Relaxed surfaces of As2Te3 (R-3m)

Miller indices refer to the conventional cell with roughly a = 4.0 Å, c = 29.2 Å. A slab's termination, or an adsorbate's site, needn't be the most stable one. Unless it was free, the lattice is the bulk crystal's, which may come from another functional.

A (0001) slab (4 As and 6 Te atoms), relaxed in r2SCAN+rVV10:
10
Lattice="4.0477 0 0 -2.0238 3.5054 0 0 0 31.1122" pbc="T T F"
Te 0 0 7.133
As 2.024 1.168 8.717
Te 0 2.337 10.565
As 0 0 12.4
Te 2.024 1.168 14.003
Te 0 2.337 17.11
As 0 0 18.712
Te 2.024 1.168 20.548
As 0 2.337 22.395
Te 0 0 23.979
